Relaxed structures from a DFT study of an O dangling bond (backed by two Al) near the interface of amorphous Al2O3 on monolayer WSe2

They can include metastable forms and reference structures, such as a clean host or a free molecule. Learned potentials proposed many of the starting structures, and made any amorphous part.

A periodic cell (Al64H7O100Se32W16, charge -1), relaxed in r2SCAN+rVV10:
219
Lattice="13.1978 0 0 0 11.4296 0 0 0 19.3007" pbc="T T T"
Se 0.61 0.926 1.631
Se 3.886 0.946 1.586
Se 7.2 0.958 1.585
Se 10.501 0.956 1.618
Se 2.233 3.799 1.598
Se 5.541 3.795 1.594
Se 8.84 3.817 1.623
Se 3.884 6.64 1.57
Se 7.199 6.648 1.577
Se 0.579 6.662 1.605
Se 10.492 6.684 1.635
Se 2.232 9.512 1.577
Se 5.536 9.521 1.56
Se 8.851 9.525 1.581
Se 12.142 9.524 1.604
Se 12.13 3.835 1.655
W 5.539 5.708 3.249
W 3.887 8.551 3.225
W 7.184 8.563 3.226
W 5.543 11.425 3.241
W 3.887 2.848 3.263
W 0.601 2.852 3.284
W 7.191 2.853 3.27
W 10.483 2.859 3.291
W 2.239 5.705 3.259
W 8.837 5.719 3.28
W 12.143 5.73 3.3
W 0.598 8.563 3.269
W 10.491 8.583 3.276
W 2.261 11.404 3.265
W 8.836 11.424 3.259
W 12.148 11.42 3.28
Se 0.615 0.938 4.925
Se 3.903 0.938 4.928
Se 7.183 0.941 4.926
Se 10.484 0.938 4.938
Se 2.249 3.808 4.944
Se 5.535 3.808 4.929
Se 3.891 6.659 4.91
Se 7.174 6.679 4.92
Se 2.265 9.492 4.921
Se 5.526 9.509 4.887
Se 8.809 9.511 4.903
Se 12.152 9.52 4.944
Se 8.827 3.81 4.953
Se 12.146 3.811 4.96
Se 0.606 6.665 4.95
Se 10.484 6.686 4.953
H 1.652 0.148 7.369
H 9.58 6.287 7.474
O 12.339 0.619 7.685
H 7.472 8.489 7.755
O 6.989 9.334 7.797
O 9.715 10.264 7.768
O 1.509 10.711 7.791
O 1.437 2.152 7.908
O 9.5 5.459 7.955
O 1.381 7.822 7.974
Al 10.638 0.386 8.069
O 6.898 6.104 8.143
O 4.282 7.482 8.096
O 9.12 1.133 8.223
O 6.639 0.444 8.311
O 7.096 3.378 8.309
O 12.079 6.095 8.331
O 12.151 9.007 8.301
O 4.31 1.914 8.4
O 11.741 3.311 8.351
Al 8.045 10.864 8.376
Al 12.994 2.18 8.451
O 4.418 4.707 8.525
Al 5.337 8.909 8.493
Al 13.022 7.459 8.629
O 4.25 10.286 8.575
Al 13.043 10.561 8.551
Al 5.403 3.272 8.708
Al 11.003 4.817 8.82
Al 7.982 4.946 8.81
Al 5.386 6.29 8.887
Al 2.7 7.366 8.916
Al 5.072 0.386 8.979
Al 10.607 9.425 9.033
Al 2.646 1.984 9.089
Al 8.28 2.329 9.109
Al 2.453 10.244 9.316
O 9.34 3.692 9.524
O 11.362 11.027 9.649
O 2.314 5.877 9.815
O 5.974 7.996 9.832
O 9.788 8.198 9.879
O 2.735 0.447 10.019
O 0.737 10.077 10.01
O 8.366 10.462 10.116
O 13.172 1.732 10.224
Al 3.578 4.646 10.152
O 2.946 8.667 10.194
O 2.485 3.192 10.406
O 5.342 3.326 10.527
O 0.071 7.426 10.487
O 10.677 5.491 10.647
O 4.936 5.878 10.646
O 5.13 0.582 10.726
O 7.763 1.721 10.651
O 7.626 5.002 10.665
Al 11.976 0.69 11.134
Al 1.014 5.996 11.075
Al 8.55 8.933 11.119
Al 9.266 4.411 11.219
O 0.079 4.454 11.248
Al 10.745 7.246 11.262
Al 8.574 0.259 11.449
Al 0.004 9.17 11.355
Al 6.158 1.789 11.533
Al 0.912 2.804 11.48
Al 5.771 7.633 11.503
Al 6.041 4.711 11.572
Al 3.549 0.552 11.66
O 10.262 0.898 11.666
O 11.469 8.853 11.723
O 9.118 7.429 11.975
Al 3.025 8.645 11.965
O 6.924 8.892 12.039
O 10.467 3.451 12.152
Al 11.747 4.711 12.168
O 12.664 10.813 12.238
O 3.651 10.318 12.412
O 2.036 6.172 12.452
O 1.345 8.846 12.536
O 9.088 10.064 12.5
O 7.08 0.406 12.561
O 1.911 0.946 12.561
O 12.587 1.828 12.647
O 6.623 3.26 12.649
O 6.466 6.323 12.641
O 4.4 7.758 12.635
O 11.685 6.456 12.662
O 4.337 1.852 12.794
O 1.818 3.422 13.045
O 4.534 4.736 13.03
O 8.777 5.081 13.138
Al 10.854 9.981 13.075
Al 10.623 1.901 13.219
Al 8.133 6.718 13.155
Al 0.35 0.473 13.462
Al 7.414 9.629 13.609
Al 2.657 5.089 13.686
O 8.758 2.179 13.787
O 12.245 4.269 13.824
Al 5.026 6.438 13.801
Al 2.769 1.922 13.887
Al 5.22 3.181 13.911
Al 7.965 3.741 13.876
O 10.841 0.057 14.059
Al 7.534 0.977 14.143
Al 3.987 10.346 14.139
Al 11.84 7.055 14.288
Al 1.22 8.953 14.273
Al 0.511 3.522 14.351
O 7.932 8.004 14.359
O 11.005 8.673 14.386
O 5.615 9.931 14.638
O 0.529 10.527 14.709
O 3.587 6.174 14.826
O 7.964 10.852 14.803
O 3.374 0.429 14.875
O 0.981 1.845 14.859
O 6.169 1.782 14.936
O 6.584 4.284 14.864
O 0.253 7.63 14.941
O 2.911 9.08 14.857
O 11.018 2.305 14.978
O 3.692 3.166 14.95
O 1.44 4.88 15.018
Al 11.248 4.048 15.324
O 11.146 5.936 15.486
O 5.877 6.927 15.455
Al 10.684 0.639 15.739
O 9.464 4.165 15.95
Al 7.602 7.617 16.096
Al 10.604 8.928 16.127
O 12.833 3.599 16.242
Al 4.423 6.412 16.338
O 9.006 1.19 16.429
Al 5.807 10.129 16.414
O 12.29 0.515 16.55
O 9.45 7.689 16.542
Al 0.239 10.563 16.537
Al 3.258 0.503 16.645
Al 6.657 4.686 16.562
O 9.971 10.462 16.55
Al 8.28 10.899 16.554
Al 6.123 1.75 16.71
Al 0.332 1.851 16.66
Al 3.655 3.461 16.705
Al 0.925 4.8 16.692
Al 9.701 5.918 16.683
Al 3.066 8.947 16.671
Al 0.232 7.795 16.766
O 7.222 9.197 16.835
O 7.807 5.961 16.889
O 12.194 9.055 16.889
Al 9.01 2.812 17.035
O 4.877 4.776 16.988
O 1.383 9.161 17.022
O 4.11 10.369 16.982
O 6.637 0.136 17.095
O 1.554 0.489 17.082
O 4.372 1.857 17.167
O 7.192 3.092 17.265
O 2.056 3.602 17.335
O 3.777 7.583 17.363
O 0.433 6.255 17.461
O 10.272 2.853 18.247
O 10.534 5.466 18.17
H 11.437 5.798 18.247
O 12.837 2.182 18.399
H 11.836 2.372 18.357
H 10.461 3.814 18.414
H 0.037 2.889 18.924

A periodic cell (Al64H7O100Se32W16, net moment 1 μB), relaxed in r2SCAN+rVV10:
219
Lattice="13.1978 0 0 0 11.4296 0 0 0 19.3007" pbc="T T T"
Se 0.575 0.939 1.64
Se 3.853 0.958 1.597
Se 7.164 0.972 1.596
Se 10.465 0.97 1.622
Se 2.2 3.813 1.613
Se 5.503 3.808 1.609
Se 8.804 3.828 1.626
Se 0.544 6.673 1.61
Se 3.849 6.652 1.581
Se 7.163 6.662 1.588
Se 10.453 6.696 1.643
Se 2.197 9.526 1.595
Se 5.497 9.535 1.573
Se 8.814 9.536 1.59
Se 12.11 9.536 1.607
Se 12.099 3.845 1.661
W 3.853 8.558 3.241
W 7.143 8.578 3.239
W 5.51 0.01 3.257
W 8.801 0.005 3.268
W 12.109 0 3.287
W 0.568 2.863 3.296
W 3.849 2.854 3.279
W 7.155 2.868 3.282
W 10.45 2.876 3.298
W 2.2 5.725 3.274
W 5.508 5.724 3.264
W 8.8 5.724 3.291
W 12.107 5.743 3.308
W 0.558 8.569 3.281
W 10.464 8.603 3.286
W 2.228 11.424 3.281
Se 0.574 0.95 4.939
Se 7.152 0.957 4.941
Se 10.45 0.954 4.945
Se 5.5 3.821 4.945
Se 3.855 6.67 4.931
Se 7.142 6.692 4.937
Se 2.227 9.505 4.936
Se 5.491 9.523 4.906
Se 8.777 9.523 4.916
Se 3.869 0.949 4.951
Se 2.212 3.822 4.96
Se 8.794 3.821 4.968
Se 12.109 3.825 4.973
Se 0.566 6.677 4.969
Se 10.449 6.699 4.961
Se 12.117 9.536 4.959
H 1.631 0.203 7.436
H 9.587 6.324 7.534
O 12.329 0.617 7.68
H 7.469 8.452 7.8
O 6.995 9.304 7.792
O 9.72 10.257 7.765
O 1.506 10.726 7.781
O 1.443 2.12 7.893
O 9.506 5.462 7.95
O 1.389 7.817 7.955
Al 10.637 0.377 8.098
O 6.904 6.099 8.131
O 4.288 7.473 8.086
O 9.118 1.129 8.213
O 6.632 0.411 8.276
O 11.76 3.322 8.327
O 7.107 3.371 8.301
O 12.078 6.102 8.302
O 12.157 9.004 8.287
O 4.318 1.908 8.387
Al 12.998 2.175 8.449
Al 8.044 10.846 8.376
O 4.428 4.697 8.515
Al 5.337 8.901 8.498
Al 13.03 7.457 8.623
O 4.247 10.276 8.56
Al 13.044 10.56 8.553
Al 5.414 3.264 8.711
Al 11.014 4.82 8.817
Al 7.988 4.943 8.81
Al 5.393 6.283 8.887
Al 2.705 7.361 8.909
Al 5.074 0.375 8.968
Al 10.614 9.412 9.03
Al 2.655 1.977 9.083
Al 8.296 2.331 9.11
Al 2.454 10.238 9.309
O 9.356 3.69 9.518
O 11.367 11.016 9.651
O 2.317 5.87 9.8
O 5.976 7.984 9.83
O 9.792 8.185 9.87
O 2.742 0.44 10.01
O 0.741 10.068 10.004
Al 3.581 4.642 10.143
O 8.374 10.453 10.112
O 13.176 1.726 10.214
O 2.951 8.66 10.185
O 2.488 3.186 10.392
O 5.35 3.316 10.523
O 0.079 7.417 10.476
O 7.766 1.709 10.638
O 10.692 5.488 10.639
O 4.938 5.866 10.64
O 5.138 0.571 10.714
O 7.634 4.994 10.658
Al 11.985 0.688 11.139
Al 1.024 5.989 11.07
Al 8.562 8.926 11.12
O 0.089 4.446 11.244
Al 9.279 4.413 11.217
Al 10.756 7.239 11.261
Al 8.582 0.253 11.446
Al 0.011 9.164 11.354
Al 6.162 1.779 11.527
Al 0.921 2.794 11.479
Al 5.783 7.631 11.505
Al 6.045 4.705 11.568
Al 3.557 0.542 11.652
O 10.269 0.897 11.661
O 11.476 8.848 11.713
O 9.13 7.422 11.973
Al 3.033 8.632 11.959
O 6.936 8.889 12.036
O 10.478 3.448 12.149
Al 11.761 4.704 12.169
O 12.672 10.807 12.236
O 2.054 6.168 12.441
O 3.657 10.309 12.404
O 1.352 8.837 12.531
O 9.1 10.061 12.496
O 7.087 0.402 12.555
O 1.918 0.945 12.551
O 12.598 1.823 12.639
O 6.632 3.252 12.641
O 6.477 6.318 12.636
O 4.411 7.752 12.633
O 11.698 6.45 12.66
O 4.349 1.844 12.784
O 1.832 3.418 13.041
O 4.548 4.73 13.029
O 8.788 5.074 13.13
Al 10.865 9.976 13.072
Al 10.631 1.898 13.219
Al 8.144 6.714 13.154
Al 0.361 0.467 13.458
Al 7.424 9.624 13.609
Al 2.672 5.088 13.68
O 8.769 2.174 13.79
O 12.259 4.263 13.825
Al 5.04 6.433 13.8
Al 2.783 1.917 13.878
Al 5.23 3.175 13.907
Al 7.97 3.733 13.857
O 10.852 0.055 14.055
Al 7.54 0.973 14.136
Al 3.998 10.339 14.13
Al 0.528 3.52 14.348
Al 11.855 7.048 14.287
Al 1.231 8.947 14.268
O 7.945 8 14.358
O 11.021 8.667 14.381
O 5.627 9.926 14.632
O 0.54 10.521 14.707
O 3.601 6.17 14.826
O 7.974 10.853 14.801
O 3.383 0.423 14.866
O 0.986 1.839 14.853
O 6.177 1.778 14.932
O 3.702 3.159 14.948
O 6.601 4.279 14.858
O 0.268 7.624 14.941
O 2.922 9.075 14.854
O 11.034 2.3 14.98
O 1.455 4.878 15.014
Al 11.265 4.044 15.325
O 11.168 5.934 15.494
O 5.895 6.918 15.456
Al 10.692 0.632 15.737
O 9.497 4.164 15.975
Al 7.617 7.612 16.096
Al 10.617 8.922 16.122
O 12.853 3.595 16.248
Al 4.438 6.409 16.337
O 9.027 1.187 16.445
Al 5.819 10.127 16.407
O 9.465 7.686 16.544
O 9.981 10.454 16.546
Al 0.25 10.554 16.533
Al 3.267 0.501 16.634
O 12.296 0.503 16.556
Al 0.329 1.838 16.645
Al 6.675 4.685 16.555
Al 8.293 10.897 16.551
Al 6.133 1.748 16.704
Al 3.672 3.463 16.702
Al 0.946 4.804 16.69
Al 9.722 5.916 16.693
Al 3.08 8.942 16.665
Al 0.244 7.791 16.762
O 7.232 9.194 16.835
O 7.825 5.957 16.898
O 12.207 9.05 16.89
Al 9.025 2.81 17.044
O 4.897 4.774 16.989
O 1.397 9.157 17.027
O 4.121 10.368 16.979
O 6.649 0.135 17.095
O 1.563 0.492 17.081
O 4.382 1.854 17.167
O 7.205 3.089 17.266
O 2.087 3.634 17.356
O 3.793 7.581 17.366
O 0.438 6.252 17.469
O 10.565 5.489 18.191
H 11.486 5.786 18.208
O 10.267 2.867 18.284
O 12.846 2.19 18.403
H 11.847 2.386 18.358
H 10.463 3.831 18.426
H 0.056 2.936 18.863

A periodic cell (Al64H7O100Se32W16, charge -1), relaxed in HSE06+D3(BJ):
219
Lattice="13.1978 0 0 0 11.4296 0 0 0 19.3007" pbc="T T T"
Se 3.855 0.877 1.633
Se 7.164 0.887 1.638
Se 2.201 3.73 1.643
Se 5.509 3.726 1.644
Se 3.851 6.572 1.619
Se 7.164 6.578 1.629
Se 2.198 9.442 1.623
Se 5.502 9.451 1.614
Se 8.815 9.455 1.631
Se 12.106 9.454 1.648
Se 0.571 0.86 1.668
Se 10.462 0.887 1.664
Se 8.805 3.744 1.671
Se 12.095 3.763 1.699
Se 0.544 6.591 1.65
Se 10.456 6.611 1.68
W 0.567 2.783 3.311
W 3.853 2.779 3.295
W 7.157 2.782 3.308
W 10.45 2.789 3.324
W 2.205 5.636 3.29
W 5.505 5.639 3.285
W 8.802 5.647 3.315
W 12.109 5.66 3.331
W 0.563 8.495 3.299
W 3.851 8.484 3.262
W 7.15 8.493 3.266
W 10.456 8.513 3.308
W 2.224 11.337 3.292
W 5.508 11.355 3.279
W 8.801 11.354 3.297
W 12.114 11.351 3.308
Se 0.581 0.869 4.936
Se 3.864 0.869 4.945
Se 7.148 0.871 4.948
Se 5.498 3.738 4.949
Se 3.854 6.59 4.931
Se 7.14 6.607 4.941
Se 2.226 9.429 4.939
Se 5.49 9.438 4.911
Se 8.779 9.44 4.928
Se 10.453 0.869 4.956
Se 2.213 3.74 4.96
Se 8.795 3.74 4.973
Se 12.114 3.74 4.974
Se 0.573 6.597 4.966
Se 10.45 6.617 4.968
Se 12.118 9.452 4.957
H 1.635 0.191 7.407
H 9.575 6.286 7.474
O 12.332 0.649 7.7
H 7.462 8.517 7.773
O 6.981 9.356 7.821
O 9.715 10.279 7.779
O 1.503 10.744 7.801
O 1.437 2.158 7.919
O 9.498 5.47 7.967
O 1.377 7.838 7.975
Al 10.637 0.395 8.07
O 4.278 7.494 8.093
O 9.127 1.149 8.226
O 6.896 6.111 8.162
O 6.645 0.461 8.329
O 7.103 3.39 8.311
O 12.064 6.143 8.338
O 12.157 9.04 8.312
O 4.316 1.93 8.399
O 11.77 3.36 8.367
Al 8.049 10.885 8.392
Al 12.996 2.206 8.462
O 4.42 4.713 8.521
Al 5.324 8.923 8.497
Al 13.023 7.49 8.636
O 4.252 10.306 8.576
Al 13.042 10.593 8.567
Al 5.411 3.286 8.712
Al 11.011 4.851 8.825
Al 7.982 4.955 8.821
Al 5.382 6.303 8.893
Al 2.697 7.391 8.914
Al 5.074 0.404 8.982
Al 10.614 9.452 9.043
Al 2.655 2.005 9.088
Al 8.288 2.346 9.11
Al 2.454 10.272 9.316
O 9.343 3.708 9.532
O 11.367 11.051 9.654
O 2.311 5.902 9.803
O 5.948 8.003 9.832
O 9.812 8.223 9.893
O 2.75 0.47 10.016
O 0.743 10.105 10.017
Al 3.568 4.673 10.134
O 8.396 10.477 10.122
O 13.176 1.755 10.229
O 2.947 8.696 10.184
O 2.49 3.217 10.395
O 5.366 3.324 10.52
O 0.082 7.446 10.491
O 7.784 1.728 10.646
O 4.928 5.871 10.638
O 5.138 0.597 10.727
O 7.631 5.011 10.667
O 10.685 5.51 10.652
Al 11.987 0.714 11.141
Al 1.024 6.014 11.075
Al 8.588 8.955 11.127
Al 9.274 4.435 11.219
O 0.087 4.474 11.25
Al 10.763 7.264 11.268
Al 8.596 0.278 11.447
Al 0.016 9.189 11.353
Al 6.179 1.802 11.511
Al 0.919 2.825 11.476
Al 5.788 7.662 11.502
Al 6.039 4.718 11.557
Al 3.559 0.578 11.654
O 10.276 0.922 11.668
O 11.489 8.869 11.73
O 9.138 7.446 11.976
Al 3.04 8.677 11.952
O 6.953 8.91 12.02
O 10.472 3.476 12.156
Al 11.756 4.728 12.167
O 12.671 10.833 12.237
O 2.056 6.17 12.438
O 3.658 10.344 12.4
O 7.099 0.417 12.546
O 1.917 0.971 12.546
O 1.361 8.861 12.524
O 9.112 10.085 12.499
O 12.596 1.846 12.641
O 6.629 3.263 12.631
O 6.469 6.346 12.618
O 4.411 7.782 12.614
O 11.7 6.47 12.66
O 4.337 1.871 12.783
O 1.827 3.435 13.034
O 4.554 4.747 13.014
O 8.77 5.099 13.12
Al 8.132 6.737 13.134
Al 10.879 10.007 13.07
Al 10.634 1.924 13.215
Al 0.364 0.499 13.449
Al 7.434 9.654 13.588
Al 2.672 5.096 13.672
O 8.766 2.199 13.779
Al 7.962 3.752 13.839
O 12.257 4.28 13.818
Al 5.032 6.447 13.773
Al 2.777 1.944 13.867
Al 5.227 3.191 13.888
O 10.854 0.082 14.049
Al 7.541 0.999 14.121
Al 3.996 10.375 14.121
Al 0.524 3.538 14.341
Al 11.85 7.081 14.278
O 7.938 8.027 14.332
Al 1.234 8.979 14.256
O 11.023 8.698 14.376
O 5.626 9.964 14.607
O 0.545 10.551 14.687
O 0.987 1.862 14.84
O 6.597 4.293 14.834
O 3.603 6.184 14.803
O 2.925 9.107 14.83
O 7.971 10.879 14.784
O 3.381 0.454 14.852
O 6.178 1.8 14.912
O 3.702 3.187 14.928
O 0.264 7.659 14.917
O 11.03 2.324 14.973
O 1.454 4.895 14.998
Al 11.266 4.068 15.315
O 5.893 6.936 15.418
O 11.164 5.957 15.472
Al 10.693 0.656 15.724
O 9.497 4.188 15.949
Al 7.617 7.64 16.065
Al 10.62 8.95 16.112
O 12.861 3.613 16.229
Al 4.446 6.432 16.306
O 9.027 1.208 16.421
Al 5.825 10.162 16.374
O 12.302 0.525 16.528
Al 6.678 4.708 16.523
O 9.464 7.711 16.513
O 9.979 10.48 16.53
Al 0.257 10.582 16.508
Al 8.294 10.924 16.529
Al 3.27 0.531 16.616
Al 0.33 1.859 16.632
Al 3.086 8.973 16.638
Al 6.139 1.775 16.681
Al 3.68 3.49 16.68
Al 0.951 4.823 16.674
Al 9.717 5.94 16.665
Al 0.25 7.819 16.737
O 7.823 5.985 16.848
O 7.23 9.221 16.801
O 12.213 9.078 16.869
O 4.127 10.398 16.944
Al 9.03 2.833 17.017
O 4.904 4.8 16.958
O 1.402 9.184 16.986
O 6.653 0.162 17.068
O 1.566 0.516 17.056
O 4.388 1.881 17.138
O 7.21 3.115 17.231
O 2.1 3.663 17.329
O 3.805 7.612 17.319
O 0.458 6.283 17.426
O 10.268 2.878 18.25
O 10.53 5.506 18.162
H 11.43 5.831 18.241
O 12.847 2.188 18.385
H 11.857 2.388 18.357
H 10.448 3.833 18.416
H 0.062 2.862 18.933

A periodic cell (Al64H7O100Se32W16, net moment 1 μB), relaxed in HSE06+D3(BJ):
219
Lattice="13.1978 0 0 0 11.4296 0 0 0 19.3007" pbc="T T T"
Se 3.811 0.894 1.643
Se 7.118 0.906 1.646
Se 3.806 6.59 1.63
Se 7.118 6.597 1.637
Se 2.154 9.462 1.637
Se 5.455 9.47 1.625
Se 8.768 9.472 1.638
Se 0.527 0.879 1.675
Se 10.417 0.907 1.665
Se 2.158 3.749 1.655
Se 5.461 3.744 1.657
Se 8.759 3.762 1.672
Se 12.055 3.778 1.702
Se 0.5 6.608 1.655
Se 10.409 6.628 1.684
Se 12.064 9.47 1.65
W 0.525 2.8 3.323
W 3.805 2.792 3.311
W 7.113 2.801 3.317
W 10.405 2.81 3.328
W 2.157 5.658 3.304
W 5.462 5.659 3.299
W 8.756 5.661 3.323
W 12.063 5.677 3.337
W 0.517 8.508 3.31
W 3.805 8.498 3.277
W 7.103 8.511 3.276
W 10.416 8.535 3.315
W 2.18 11.359 3.307
W 5.466 11.375 3.293
W 8.757 11.371 3.303
W 12.065 11.367 3.313
Se 0.53 0.886 4.95
Se 5.447 9.457 4.928
Se 8.737 9.459 4.939
Se 3.821 0.885 4.966
Se 7.107 0.891 4.962
Se 10.41 0.889 4.96
Se 2.167 3.758 4.977
Se 5.455 3.755 4.963
Se 8.752 3.756 4.985
Se 12.066 3.759 4.985
Se 0.522 6.614 4.983
Se 3.808 6.606 4.95
Se 7.098 6.625 4.957
Se 10.406 6.635 4.976
Se 2.179 9.447 4.956
Se 12.072 9.471 4.97
H 1.616 0.245 7.474
H 9.584 6.326 7.54
O 12.324 0.647 7.696
H 7.459 8.476 7.824
O 6.988 9.322 7.82
O 9.723 10.272 7.776
O 1.503 10.759 7.792
O 1.445 2.124 7.904
O 9.507 5.473 7.964
O 1.388 7.832 7.956
Al 10.639 0.386 8.105
O 4.287 7.482 8.084
O 9.128 1.145 8.218
O 6.904 6.104 8.151
O 6.641 0.426 8.294
O 7.116 3.382 8.304
O 11.792 3.369 8.344
O 12.066 6.149 8.309
O 12.167 9.036 8.296
O 4.327 1.921 8.386
Al 8.051 10.865 8.394
Al 13.003 2.201 8.462
O 4.431 4.701 8.511
Al 5.326 8.912 8.504
Al 13.034 7.486 8.631
O 4.251 10.294 8.561
Al 13.046 10.59 8.569
Al 5.424 3.275 8.716
Al 11.025 4.853 8.823
Al 7.99 4.951 8.822
Al 5.392 6.294 8.894
Al 2.704 7.385 8.907
Al 5.079 0.39 8.972
Al 10.625 9.437 9.039
Al 2.667 1.996 9.082
Al 8.307 2.347 9.112
Al 2.457 10.264 9.309
O 9.361 3.705 9.527
O 11.376 11.037 9.657
O 2.313 5.893 9.787
O 5.951 7.987 9.832
O 9.821 8.209 9.886
O 2.76 0.462 10.007
O 0.75 10.094 10.01
Al 3.571 4.667 10.123
O 8.407 10.467 10.118
O 13.183 1.747 10.22
O 2.954 8.686 10.176
O 2.495 3.21 10.38
O 5.379 3.309 10.517
O 0.091 7.436 10.48
O 7.789 1.713 10.635
O 10.703 5.506 10.644
O 4.931 5.854 10.632
O 5.149 0.583 10.715
O 7.642 5.003 10.661
Al 12 0.71 11.147
Al 1.035 6.006 11.07
Al 8.604 8.947 11.13
Al 9.289 4.435 11.219
O 0.101 4.465 11.246
Al 10.778 7.256 11.268
Al 8.607 0.27 11.445
Al 0.026 9.182 11.352
Al 6.185 1.79 11.507
Al 0.931 2.813 11.476
Al 5.804 7.663 11.507
Al 3.571 0.566 11.647
Al 6.045 4.708 11.554
O 10.286 0.92 11.663
O 11.499 8.864 11.723
Al 3.05 8.662 11.947
O 9.153 7.438 11.975
O 6.969 8.907 12.018
O 10.486 3.472 12.154
Al 11.773 4.72 12.168
O 12.684 10.826 12.235
O 2.077 6.164 12.426
O 3.667 10.333 12.392
O 7.11 0.412 12.541
O 1.928 0.968 12.536
O 1.371 8.85 12.519
O 9.126 10.081 12.497
O 12.611 1.84 12.633
O 6.642 3.254 12.625
O 6.483 6.341 12.612
O 4.424 7.775 12.613
O 11.715 6.463 12.658
O 4.354 1.861 12.774
O 1.844 3.43 13.029
O 4.571 4.739 13.013
O 8.784 5.092 13.113
Al 8.146 6.731 13.134
Al 10.892 10.001 13.069
Al 10.645 1.92 13.216
Al 0.378 0.493 13.447
Al 7.446 9.649 13.589
Al 2.69 5.093 13.666
O 8.78 2.194 13.782
Al 7.971 3.744 13.824
O 12.274 4.274 13.819
Al 5.049 6.44 13.772
Al 2.795 1.937 13.858
Al 5.241 3.183 13.886
O 10.869 0.078 14.046
Al 7.551 0.995 14.115
Al 4.01 10.366 14.113
Al 0.544 3.535 14.336
Al 11.867 7.073 14.277
O 7.954 8.022 14.332
Al 1.248 8.972 14.252
O 11.041 8.691 14.373
O 5.641 9.958 14.602
O 0.56 10.544 14.686
O 3.393 0.446 14.842
O 0.996 1.854 14.834
O 6.617 4.287 14.83
O 3.62 6.18 14.801
O 2.939 9.1 14.827
O 7.984 10.878 14.783
O 6.189 1.794 14.909
O 3.716 3.177 14.926
O 0.281 7.652 14.918
O 11.048 2.318 14.975
O 1.472 4.891 14.993
Al 11.285 4.063 15.316
O 5.913 6.925 15.419
O 11.187 5.953 15.478
Al 10.706 0.649 15.722
O 9.53 4.185 15.972
Al 7.635 7.635 16.065
Al 10.636 8.943 16.108
O 12.884 3.608 16.234
Al 4.463 6.427 16.305
O 9.051 1.204 16.437
Al 5.84 10.159 16.368
O 12.312 0.513 16.534
Al 6.697 4.706 16.517
O 9.48 7.706 16.515
O 9.993 10.472 16.528
Al 0.27 10.572 16.505
Al 8.309 10.921 16.526
Al 3.282 0.528 16.605
Al 0.333 1.847 16.618
Al 3.102 8.967 16.632
Al 6.153 1.772 16.677
Al 3.698 3.489 16.676
Al 0.974 4.826 16.67
Al 9.74 5.937 16.673
Al 0.264 7.813 16.734
O 7.243 9.217 16.802
O 7.843 5.98 16.858
O 12.229 9.072 16.871
O 4.141 10.394 16.941
Al 9.046 2.83 17.027
O 4.925 4.796 16.958
O 1.418 9.178 16.992
O 6.668 0.159 17.069
O 1.579 0.517 17.055
O 4.401 1.877 17.138
O 7.224 3.111 17.233
O 2.131 3.689 17.347
O 3.821 7.607 17.321
O 0.466 6.278 17.434
O 10.565 5.527 18.18
H 11.483 5.814 18.196
O 10.263 2.891 18.287
O 12.859 2.197 18.389
H 11.87 2.4 18.357
H 10.453 3.85 18.426
H 0.079 2.921 18.865
